Relaxed structures from a DFT study of Cu at the coincidence interface of Rh(111) with Ta-terminated WC-type TaN(0001)

They can include metastable forms and reference structures, such as a clean host or a free molecule. Learned potentials proposed many of the starting structures, and made any amorphous part.

A periodic cell (CuN39Rh95Ta52), relaxed in r2SCAN with the first 42 atoms held:
187
Lattice="10.7495 0 0 -5.3747 9.3093 0 -5.3747 3.1031 24.1894" pbc="T T T"
Rh 2.995 0.157 0.047
Rh 0.379 0.377 0.047
Rh -3.879 7.311 0.047
N 0.799 2.875 20.367
N 3.673 3.554 20.371
N -4.192 4.278 20.402
N -1.276 5.026 20.371
N 1.623 5.718 20.35
N -6.252 6.426 20.367
N -3.349 7.147 20.393
N -0.427 7.853 20.367
N 2.473 8.575 20.371
N -5.403 9.31 20.393
N -2.502 10.007 20.393
N 0.404 10.711 20.402
N -7.465 11.475 20.402
Ta 0.372 4.586 21.834
Ta 3.23 5.201 21.834
Ta 1.268 7.368 21.834
Ta -3.751 8.821 21.839
Ta 5.277 3.033 21.867
Ta -2.529 3.896 21.867
Ta -4.65 5.93 21.858
Ta -1.665 6.715 21.858
Ta -6.618 8.068 21.858
Ta -0.798 9.489 21.858
Ta -8.628 10.225 21.867
Ta -5.806 11.045 21.858
Ta -2.97 11.681 21.858
Rh 0.361 3.271 24.041
Rh 3.103 3.512 24.026
Rh -1.027 5.54 24.026
Rh 1.623 5.718 23.971
Rh -6.376 5.848 24.041
Rh 0.135 8.035 24.041
Rh -7.955 8.103 24.026
Rh -5.049 8.054 24.039
Rh -2.438 8.081 24.039
Rh -3.767 10.329 24.039
Rh -3.614 5.725 24.094
Rh -6.501 10.251 24.094
Rh -1.139 10.488 24.094
Rh 5.681 1.815 2.14
Rh 8.352 1.874 2.141
Rh 4.306 4.123 2.132
Rh -1.097 4.194 2.134
Rh 1.635 4.166 2.122
Rh 6.966 4.157 2.141
Rh 0.274 6.486 2.122
Rh 2.964 6.505 2.122
Rh 1.666 8.838 2.132
Rh 3.003 1.796 2.169
Rh 0.29 1.898 2.176
Rh -2.462 6.486 2.169
Rh 5.6 6.473 2.177
Rh -3.75 8.822 2.246
Rh -1.017 8.785 2.177
Rh 4.332 8.874 2.168
Rh -1.058 1.082 4.345
Rh 4.323 1.051 4.345
Rh 7.012 1.056 4.325
Rh -2.406 3.408 4.326
Rh 0.286 3.415 4.339
Rh 2.959 3.391 4.339
Rh 5.641 3.384 4.326
Rh -3.769 5.716 4.345
Rh -1.059 5.727 4.34
Rh 1.624 5.719 4.323
Rh 4.288 5.711 4.339
Rh 0.297 8.03 4.339
Rh 2.971 8.039 4.339
Rh 1.625 1.074 4.377
Rh -5.104 8.043 4.377
Rh -2.401 8.04 4.377
Rh -1.068 2.61 6.514
Rh 1.605 2.625 6.547
Rh 4.293 2.628 6.511
Rh 6.997 2.616 6.489
Rh 2.957 4.948 6.55
Rh 5.66 4.944 6.514
Rh -2.39 4.952 6.511
Rh -3.743 7.273 6.543
Rh -1.048 7.282 6.546
Rh 4.309 7.251 6.547
Rh -5.1 9.589 6.543
Rh -2.415 9.605 6.543
Rh 0.275 9.604 6.514
Rh 2.964 9.577 6.511
Rh 0.286 4.949 6.55
Rh 1.623 7.262 6.55
Rh 0.253 1.804 8.734
Rh 8.327 1.784 8.658
Rh 2.925 1.853 8.715
Rh 5.61 1.88 8.657
Rh -1.041 4.142 8.712
Rh -3.697 4.185 8.658
Rh 4.32 4.202 8.712
Rh -2.377 6.523 8.715
Rh 5.699 6.492 8.732
Cu -3.753 8.823 8.736
Rh 1.586 8.815 8.713
Rh 4.319 8.783 8.715
Rh -1.086 8.862 8.733
Rh 1.624 4.162 8.769
Rh 0.273 6.497 8.769
Rh 2.97 6.501 8.769
Rh -2.362 3.282 10.822
Rh 5.728 3.487 10.823
Rh 1.504 10.393 10.823
Rh 0.358 3.31 11.032
Rh 3.065 3.526 11.031
Rh -0.997 5.569 11.031
Rh -3.609 5.692 10.963
Rh 4.341 5.83 11.031
Rh -5.066 8.036 11.001
Rh 0.168 8.022 11.031
Rh -2.415 8.078 11.001
Rh 2.802 8.066 11.032
Rh -6.535 10.266 10.964
Rh -3.775 10.354 11.003
Rh -1.11 10.512 10.964
Rh 1.623 5.72 11.115
Ta -0.436 1.732 13.204
Ta 2.395 2.366 13.201
Ta 5.283 3.034 13.196
Ta -2.532 3.894 13.195
Ta 0.365 4.589 13.244
Ta 3.232 5.193 13.244
Ta -4.643 5.928 13.204
Ta -1.668 6.727 13.2
Ta 1.274 7.374 13.244
Ta -6.607 8.063 13.201
Ta -3.752 8.822 13.197
Ta -0.802 9.496 13.204
Ta 2.119 10.229 13.195
N -2.087 2.163 14.665
N 0.799 2.874 14.698
N 3.675 3.552 14.696
N -4.191 4.283 14.665
N -1.278 5.026 14.696
N 1.623 5.719 14.722
N 4.5 6.426 14.698
N -3.348 7.15 14.662
N -0.427 7.855 14.698
N 2.474 8.577 14.696
N -5.4 9.308 14.662
N -2.506 10.007 14.663
N 0.4 10.71 14.665
Ta 2.452 2.37 16.093
Ta 5.344 3.083 16.088
Ta -2.518 3.814 16.088
Ta 0.379 4.529 16.106
Ta 3.276 5.235 16.106
Ta -4.586 5.954 16.091
Ta -1.69 6.675 16.092
Ta 1.216 7.391 16.106
Ta -6.641 8.11 16.093
Ta -3.751 8.821 16.083
Ta -0.85 9.532 16.091
Ta 2.045 10.258 16.088
Ta -5.817 10.978 16.091
N 0.797 2.853 17.532
N 3.694 3.558 17.533
N -4.171 4.282 17.532
N -1.283 5.005 17.533
N 1.623 5.718 17.535
N -6.231 6.435 17.532
N -3.344 7.15 17.529
N -0.445 7.867 17.532
N 2.459 8.592 17.533
N -5.402 9.305 17.529
N -2.507 10.01 17.529
N 0.39 10.728 17.532
N -7.473 11.454 17.532
Ta 5.344 3.083 18.977
Ta -2.519 3.814 18.977
Ta 0.379 4.529 18.963
Ta 3.275 5.235 18.963
Ta -4.587 5.954 18.971
Ta -1.691 6.674 18.969
Ta 1.216 7.391 18.964
Ta -6.641 8.11 18.969
Ta -3.751 8.821 18.97
Ta -0.85 9.532 18.971
Ta -8.704 10.258 18.977
Ta -5.817 10.979 18.971
Ta -2.923 11.679 18.969

A periodic cell (CuN39Rh95Ta52), relaxed in r2SCAN with the first 42 atoms held:
187
Lattice="10.7495 0 0 -5.3747 9.3093 0 -5.3747 3.1031 24.1894" pbc="T T T"
Rh 2.995 0.157 0.047
Rh 0.379 0.377 0.047
Rh -3.879 7.311 0.047
N 0.799 2.875 20.367
N 3.673 3.554 20.371
N -4.192 4.278 20.402
N -1.276 5.026 20.371
N 1.623 5.718 20.35
N -6.252 6.426 20.367
N -3.349 7.147 20.393
N -0.427 7.853 20.367
N 2.473 8.575 20.371
N -5.403 9.31 20.393
N -2.502 10.007 20.393
N 0.404 10.711 20.402
N -7.465 11.475 20.402
Ta 0.372 4.586 21.834
Ta 3.23 5.201 21.834
Ta 1.268 7.368 21.834
Ta -3.751 8.821 21.839
Ta 5.277 3.033 21.867
Ta -2.529 3.896 21.867
Ta -4.65 5.93 21.858
Ta -1.665 6.715 21.858
Ta -6.618 8.068 21.858
Ta -0.798 9.489 21.858
Ta -8.628 10.225 21.867
Ta -5.806 11.045 21.858
Ta -2.97 11.681 21.858
Rh 0.361 3.271 24.041
Rh 3.103 3.512 24.026
Rh -1.027 5.54 24.026
Rh 1.623 5.718 23.971
Rh -6.376 5.848 24.041
Rh 0.135 8.035 24.041
Rh -7.955 8.103 24.026
Rh -5.049 8.054 24.039
Rh -2.438 8.081 24.039
Rh -3.767 10.329 24.039
Rh -3.614 5.725 24.094
Rh -6.501 10.251 24.094
Rh -1.139 10.488 24.094
Rh 5.681 1.814 2.133
Rh 8.344 1.875 2.133
Rh 4.303 4.12 2.132
Rh -1.103 4.191 2.132
Rh 1.632 4.162 2.121
Rh 6.962 4.151 2.133
Rh 0.271 6.483 2.123
Rh 2.96 6.503 2.122
Rh 1.662 8.838 2.132
Rh 3 1.794 2.168
Rh 0.283 1.896 2.185
Rh -2.466 6.482 2.168
Rh 5.598 6.469 2.176
Rh -3.749 8.816 2.25
Rh -1.02 8.783 2.177
Rh 4.326 8.869 2.177
Rh 4.317 1.046 4.346
Rh -1.066 1.079 4.348
Rh 7.005 1.053 4.325
Rh -2.414 3.405 4.326
Rh 0.279 3.414 4.341
Rh 2.954 3.388 4.338
Rh 5.637 3.379 4.324
Rh -3.773 5.712 4.347
Rh -1.063 5.724 4.338
Rh 1.617 5.715 4.322
Rh 4.282 5.705 4.336
Rh 0.293 8.025 4.336
Rh 2.964 8.036 4.338
Rh 1.619 1.072 4.376
Rh -5.113 8.038 4.376
Rh -2.406 8.034 4.375
Rh -1.074 2.608 6.513
Rh 1.592 2.626 6.542
Rh 4.283 2.626 6.511
Rh 6.99 2.611 6.487
Rh -2.386 4.949 6.517
Rh 5.65 4.938 6.513
Rh 4.293 7.244 6.54
Rh -3.747 7.264 6.537
Rh -1.044 7.272 6.549
Rh -5.115 9.584 6.541
Rh -2.421 9.6 6.536
Rh 0.268 9.591 6.517
Rh 2.952 9.565 6.513
Rh 2.942 4.946 6.551
Rh 0.279 4.953 6.558
Rh 1.608 7.255 6.55
Rh 0.241 1.79 8.733
Rh 8.312 1.775 8.663
Rh 2.92 1.851 8.714
Rh 5.606 1.874 8.659
Rh -1.052 4.126 8.713
Rh 4.308 4.2 8.709
Rh 7.045 4.176 8.659
Rh -2.383 6.511 8.712
Rh 5.696 6.488 8.732
Rh -3.761 8.815 8.72
Rh 1.57 8.807 8.711
Rh 4.295 8.771 8.714
Rh -1.103 8.867 8.735
Rh 1.616 4.149 8.764
Cu 0.269 6.478 8.799
Rh 2.956 6.489 8.762
Rh -2.386 3.268 10.825
Rh 5.712 3.478 10.815
Rh 1.48 10.376 10.837
Rh 0.333 3.311 11.018
Rh 3.048 3.52 11.027
Rh -3.613 5.677 10.966
Rh 4.336 5.814 11.019
Rh -5.069 8.013 11.008
Rh 0.145 8.009 11.029
Rh -2.415 8.081 11.008
Rh 2.782 8.05 11.031
Rh -6.552 10.252 10.967
Rh -3.804 10.352 11.012
Rh -1.127 10.512 10.964
Rh -1.013 5.551 11.055
Rh 1.616 5.712 11.119
Ta -0.432 1.732 13.202
Ta 2.412 2.365 13.205
Ta 5.29 3.036 13.194
Ta -2.524 3.898 13.195
Ta 0.37 4.584 13.245
Ta 3.23 5.196 13.241
Ta -4.646 5.93 13.202
Ta -1.665 6.721 13.209
Ta 1.272 7.372 13.242
Ta -6.616 8.073 13.203
Ta -3.75 8.821 13.202
Ta -0.788 9.491 13.198
Ta 2.123 10.235 13.2
N -2.083 2.166 14.667
N 0.804 2.873 14.698
N 3.677 3.554 14.694
N -4.188 4.285 14.664
N -1.273 5.026 14.697
N 1.625 5.719 14.721
N 4.5 6.429 14.695
N -3.348 7.149 14.664
N -0.425 7.856 14.699
N 2.475 8.579 14.696
N -5.399 9.31 14.662
N -2.5 10.006 14.662
N 0.404 10.711 14.665
Ta 2.455 2.371 16.093
Ta 5.346 3.085 16.088
Ta -2.516 3.815 16.089
Ta 0.382 4.529 16.107
Ta 3.278 5.236 16.105
Ta -4.585 5.955 16.091
Ta -1.689 6.675 16.095
Ta 1.217 7.392 16.106
Ta -6.64 8.111 16.093
Ta -3.749 8.822 16.084
Ta -0.848 9.533 16.09
Ta 2.047 10.259 16.09
Ta -5.814 10.979 16.091
N 0.799 2.853 17.532
N 3.696 3.559 17.532
N -4.169 4.283 17.532
N -1.281 5.006 17.533
N 1.625 5.719 17.535
N -6.23 6.436 17.532
N -3.343 7.151 17.53
N -0.443 7.868 17.533
N 2.46 8.592 17.533
N -5.401 9.305 17.529
N -2.506 10.01 17.529
N 0.391 10.728 17.532
N -7.471 11.455 17.533
Ta 5.344 3.083 18.976
Ta -2.518 3.814 18.977
Ta 0.379 4.529 18.964
Ta 3.276 5.235 18.963
Ta -4.586 5.954 18.971
Ta -1.69 6.675 18.97
Ta 1.216 7.391 18.964
Ta -6.641 8.11 18.969
Ta -3.751 8.821 18.97
Ta -0.849 9.532 18.972
Ta -8.704 10.258 18.977
Ta -5.816 10.979 18.971
Ta -2.922 11.68 18.969

A periodic cell (CuN39Rh95Ta52), relaxed in r2SCAN with the first 42 atoms held:
187
Lattice="10.7495 0 0 -5.3747 9.3093 0 -5.3747 3.1031 24.1894" pbc="T T T"
Rh 2.995 0.157 0.047
Rh 0.379 0.377 0.047
Rh -3.879 7.311 0.047
N 0.799 2.875 20.367
N 3.673 3.554 20.371
N -4.192 4.278 20.402
N -1.276 5.026 20.371
N 1.623 5.718 20.35
N -6.252 6.426 20.367
N -3.349 7.147 20.393
N -0.427 7.853 20.367
N 2.473 8.575 20.371
N -5.403 9.31 20.393
N -2.502 10.007 20.393
N 0.404 10.711 20.402
N -7.465 11.475 20.402
Ta 0.372 4.586 21.834
Ta 3.23 5.201 21.834
Ta 1.268 7.368 21.834
Ta -3.751 8.821 21.839
Ta 5.277 3.033 21.867
Ta -2.529 3.896 21.867
Ta -4.65 5.93 21.858
Ta -1.665 6.715 21.858
Ta -6.618 8.068 21.858
Ta -0.798 9.489 21.858
Ta -8.628 10.225 21.867
Ta -5.806 11.045 21.858
Ta -2.97 11.681 21.858
Rh 0.361 3.271 24.041
Rh 3.103 3.512 24.026
Rh -1.027 5.54 24.026
Rh 1.623 5.718 23.971
Rh -6.376 5.848 24.041
Rh 0.135 8.035 24.041
Rh -7.955 8.103 24.026
Rh -5.049 8.054 24.039
Rh -2.438 8.081 24.039
Rh -3.767 10.329 24.039
Rh -3.614 5.725 24.094
Rh -6.501 10.251 24.094
Rh -1.139 10.488 24.094
Rh 5.679 1.811 2.132
Rh 8.344 1.872 2.135
Rh 4.302 4.118 2.133
Rh 6.961 4.149 2.134
Rh -1.104 4.187 2.135
Rh 1.628 4.16 2.124
Rh 0.269 6.479 2.122
Rh 2.958 6.5 2.124
Rh 1.661 8.834 2.134
Rh 2.998 1.791 2.171
Rh 0.282 1.892 2.18
Rh -2.467 6.479 2.171
Rh 5.597 6.469 2.178
Rh -3.756 8.817 2.244
Rh -1.023 8.78 2.178
Rh 4.327 8.87 2.17
Rh 4.313 1.043 4.347
Rh 7.003 1.048 4.323
Rh -1.068 1.07 4.349
Rh -2.418 3.396 4.329
Rh 0.273 3.405 4.345
Rh 2.95 3.384 4.338
Rh 5.632 3.375 4.323
Rh -3.778 5.708 4.346
Rh -1.069 5.719 4.344
Rh 1.614 5.711 4.324
Rh 4.279 5.702 4.337
Rh 0.291 8.024 4.336
Rh 2.961 8.032 4.339
Rh 1.616 1.066 4.376
Rh -5.116 8.034 4.376
Rh -2.408 8.031 4.374
Rh -1.082 2.597 6.52
Rh 1.59 2.619 6.543
Rh 4.28 2.622 6.514
Rh 6.984 2.603 6.487
Rh -2.398 4.935 6.512
Rh 0.273 4.934 6.55
Rh 5.646 4.932 6.514
Rh 4.292 7.237 6.544
Rh -3.752 7.257 6.537
Rh -1.054 7.266 6.538
Rh -5.117 9.579 6.541
Rh -2.42 9.599 6.537
Rh 0.267 9.593 6.517
Rh 2.946 9.562 6.521
Rh 2.942 4.938 6.55
Rh 1.609 7.251 6.554
Rh 0.239 1.779 8.739
Rh 8.296 1.766 8.676
Rh 2.921 1.851 8.71
Rh 5.601 1.879 8.66
Rh -1.06 4.111 8.722
Rh 4.302 4.194 8.71
Rh 7.039 4.165 8.656
Rh -2.387 6.5 8.713
Rh 5.692 6.484 8.732
Rh -3.76 8.814 8.721
Rh -1.102 8.837 8.722
Rh 1.561 8.805 8.731
Rh 4.298 8.771 8.718
Rh 1.609 4.144 8.769
Rh 0.257 6.469 8.761
Rh 2.95 6.492 8.771
Rh -2.413 3.249 10.839
Rh 5.695 3.499 10.821
Cu -1.168 10.494 10.84
Rh 1.38 10.357 10.887
Rh 0.329 3.295 11.022
Rh 3.04 3.498 11.029
Rh -1.024 5.544 11.033
Rh -3.626 5.675 10.961
Rh 4.328 5.81 11.014
Rh -5.071 8.016 11.016
Rh 0.137 7.981 11.032
Rh -2.422 8.075 10.99
Rh 2.777 8.054 11.038
Rh -6.563 10.245 10.974
Rh -3.785 10.35 11.026
Rh 1.603 5.707 11.122
Ta -0.433 1.728 13.207
Ta 2.417 2.373 13.207
Ta 5.302 3.021 13.188
Ta -2.511 3.903 13.201
Ta 0.37 4.585 13.245
Ta 3.24 5.202 13.241
Ta -4.642 5.934 13.204
Ta -1.658 6.731 13.203
Ta 1.276 7.378 13.246
Ta -6.608 8.077 13.207
Ta -3.732 8.822 13.206
Ta -0.784 9.495 13.188
Ta 2.126 10.241 13.212
N -2.077 2.17 14.671
N 0.808 2.875 14.697
N 3.684 3.555 14.69
N -4.183 4.285 14.662
N -1.268 5.031 14.699
N 1.628 5.723 14.72
N 4.505 6.43 14.697
N -3.342 7.153 14.665
N -0.42 7.873 14.686
N 2.478 8.584 14.699
N -5.396 9.312 14.665
N -2.5 10.006 14.667
N 0.417 10.711 14.667
Ta 2.459 2.373 16.093
Ta 5.35 3.086 16.087
Ta -2.512 3.819 16.091
Ta 0.385 4.533 16.107
Ta 3.281 5.238 16.104
Ta -4.581 5.956 16.091
Ta -1.685 6.68 16.093
Ta 1.221 7.396 16.106
Ta -6.637 8.113 16.094
Ta -3.746 8.823 16.086
Ta -0.845 9.538 16.084
Ta 2.051 10.261 16.094
Ta -5.81 10.982 16.093
N 0.801 2.855 17.533
N 3.698 3.561 17.532
N -4.167 4.284 17.532
N -1.278 5.009 17.533
N 1.627 5.721 17.535
N -6.228 6.437 17.532
N -3.34 7.152 17.53
N -0.442 7.871 17.531
N 2.462 8.593 17.534
N -5.398 9.306 17.53
N -2.502 10.011 17.529
N 0.392 10.73 17.532
N -7.468 11.457 17.535
Ta 5.345 3.084 18.976
Ta -2.517 3.815 18.977
Ta 0.381 4.53 18.964
Ta 3.277 5.236 18.963
Ta -4.585 5.955 18.971
Ta -1.689 6.676 18.969
Ta 1.217 7.392 18.964
Ta -6.639 8.111 18.97
Ta -3.749 8.822 18.97
Ta -0.848 9.533 18.971
Ta -8.703 10.259 18.978
Ta -5.815 10.98 18.972
Ta -2.92 11.681 18.969

A slab (CuN39Rh96Ta52, net moment 5 μB), relaxed in r2SCAN with the first 42 atoms held:
188
Lattice="10.7495 0 0 -5.3747 9.3093 0 0 0 34.85" pbc="T T F"
N 0.803 2.876 13.643
N 3.677 3.555 13.647
N -1.272 5.027 13.647
N 1.627 5.719 13.626
N 4.501 6.427 13.643
N -0.423 7.855 13.643
N 2.477 8.576 13.647
N 10.725 0.002 13.669
N 2.876 0.699 13.669
N 5.783 1.403 13.678
N 8.663 2.167 13.678
N 6.561 4.279 13.678
N -3.345 7.148 13.669
Ta 4.581 0.181 15.133
Ta 7.5 0.917 15.143
Ta -0.427 1.738 15.133
Ta 2.408 2.373 15.134
Ta 5.281 3.034 15.143
Ta 8.224 3.897 15.143
Ta 0.376 4.587 15.11
Ta 3.234 5.202 15.11
Ta 6.103 5.931 15.133
Ta -1.661 6.716 15.134
Ta 1.272 7.369 15.11
Ta 4.135 8.069 15.134
Ta -3.747 8.822 15.115
Rh 1.627 5.719 17.247
Rh 1.612 1.021 17.314
Rh 0.365 3.272 17.317
Rh 3.107 3.513 17.302
Rh -1.023 5.542 17.302
Rh 4.377 5.85 17.317
Rh 0.139 8.036 17.317
Rh -2.434 8.082 17.314
Rh 2.798 8.104 17.302
Rh 5.704 8.055 17.314
Rh 9.627 0.943 17.37
Rh 4.24 1.18 17.37
Rh 7.139 5.726 17.37
Rh 6.875 1.106 17.512
Rh 8.373 3.261 17.512
Rh 5.757 3.482 17.512
Cu 3.697 3.568 4.603
Ta 4.521 0.232 6.496
Ta 7.417 0.947 6.506
Ta -0.44 1.659 6.505
Ta 2.426 2.349 6.501
Ta 5.387 3.082 6.503
Ta 8.243 3.811 6.507
Ta 0.389 4.524 6.493
Ta 3.271 5.28 6.498
Ta 6.173 5.956 6.497
Ta -1.681 6.674 6.501
Ta 1.212 7.392 6.502
Ta 4.107 8.107 6.504
Ta -3.748 8.82 6.507
N 2.865 0.695 7.97
N 5.769 1.415 7.972
N 8.656 2.139 7.973
N 0.791 2.852 7.968
N 3.695 3.569 7.951
N 6.598 4.29 7.972
N -1.264 5.005 7.964
N 1.619 5.727 7.965
N 4.525 6.444 7.968
N -3.337 7.147 7.966
N -0.444 7.871 7.964
N 2.455 8.585 7.97
N 5.349 9.3 7.972
Ta 4.522 0.228 9.369
Ta 7.417 0.946 9.374
Ta -0.44 1.663 9.372
Ta 2.456 2.377 9.365
Ta 5.347 3.092 9.369
Ta 8.242 3.811 9.373
Ta 0.386 4.527 9.362
Ta 3.281 5.239 9.361
Ta 6.174 5.957 9.369
Ta -1.682 6.675 9.367
Ta 1.214 7.392 9.365
Ta 4.109 8.108 9.37
Ta -3.748 8.821 9.372
N 2.87 0.704 10.81
N 5.765 1.421 10.813
N 8.655 2.143 10.814
N 0.801 2.855 10.804
N 3.696 3.566 10.801
N 6.585 4.285 10.812
N -1.271 5.005 10.805
N 1.627 5.719 10.796
N 4.521 6.435 10.804
N -3.337 7.15 10.81
N -0.441 7.868 10.804
N 2.458 8.588 10.806
N 5.349 9.303 10.812
Ta 4.528 0.224 12.25
Ta 2.456 2.373 12.245
Ta 0.384 4.53 12.235
Ta 3.279 5.237 12.234
Ta 6.167 5.955 12.25
Ta -1.685 6.675 12.246
Ta 1.219 7.391 12.236
Ta 4.111 8.11 12.247
Ta 7.423 0.948 12.257
Ta -0.438 1.67 12.251
Ta 5.347 3.086 12.255
Ta 8.236 3.815 12.256
Ta -3.748 8.822 12.251
Rh 0.275 0.276 19.592
Rh 2.965 0.301 19.591
Rh 5.603 0.265 19.64
Rh 8.29 0.277 19.634
Rh -1.011 2.579 19.64
Rh 1.668 2.635 19.6
Rh 4.333 2.671 19.633
Rh -2.365 4.9 19.634
Rh 0.314 4.919 19.601
Rh 2.976 4.981 19.601
Rh 5.666 5.004 19.641
Rh -1.063 7.225 19.6
Rh -3.733 7.27 19.592
Rh 1.591 7.256 19.601
Rh 4.277 7.296 19.6
Rh 7.002 2.616 19.703
Rh 0.302 1.825 21.802
Rh 2.978 1.843 21.803
Rh 5.647 1.842 21.829
Rh 8.349 1.828 21.83
Rh -1.042 4.146 21.812
Rh 1.643 4.164 21.799
Rh 4.324 4.192 21.812
Rh 7.01 4.175 21.83
Rh -2.404 6.487 21.803
Rh 0.273 6.482 21.799
Rh 2.965 6.509 21.798
Rh 5.661 6.517 21.802
Rh -3.748 8.822 21.791
Rh -1.082 8.812 21.802
Rh 1.6 8.816 21.812
Rh 4.308 8.825 21.802
Rh 1.632 1.062 24.012
Rh 4.311 1.056 24.011
Rh 7.001 1.059 24.012
Rh 9.699 1.062 24.01
Rh 0.293 3.39 24.007
Rh 2.974 3.392 24.005
Rh 5.657 3.394 24.013
Rh 8.352 3.391 24.013
Rh -1.058 5.716 24.005
Rh 1.628 5.718 23.997
Rh 4.312 5.725 24.007
Rh 7 5.726 24.011
Rh -2.405 8.043 24.012
Rh 0.28 8.039 24.007
Rh 2.969 8.046 24.005
Rh 5.659 8.049 24.012
Rh 0.284 0.288 26.194
Rh 2.969 0.285 26.194
Rh 5.656 0.286 26.188
Rh 8.346 0.287 26.187
Rh -1.059 2.615 26.187
Rh 1.629 2.614 26.19
Rh 4.313 2.613 26.187
Rh 7.001 2.615 26.187
Rh -2.406 4.944 26.187
Rh 0.283 4.941 26.187
Rh 2.97 4.943 26.186
Rh 5.656 4.944 26.188
Rh -3.75 7.271 26.194
Rh -1.064 7.268 26.19
Rh 1.625 7.269 26.186
Rh 4.312 7.272 26.189
Rh 0.288 1.841 28.345
Rh 2.977 1.838 28.346
Rh 5.662 1.837 28.342
Rh 8.349 1.84 28.342
Rh -1.057 4.166 28.341
Rh 1.632 4.166 28.34
Rh 4.318 4.167 28.341
Rh 7.004 4.166 28.342
Rh -2.403 6.492 28.345
Rh 0.286 6.492 28.34
Rh 2.973 6.495 28.341
Rh 5.659 6.494 28.345
Rh -3.745 8.821 28.349
Rh -1.056 8.819 28.345
Rh 1.629 8.82 28.341
Rh 4.317 8.823 28.346
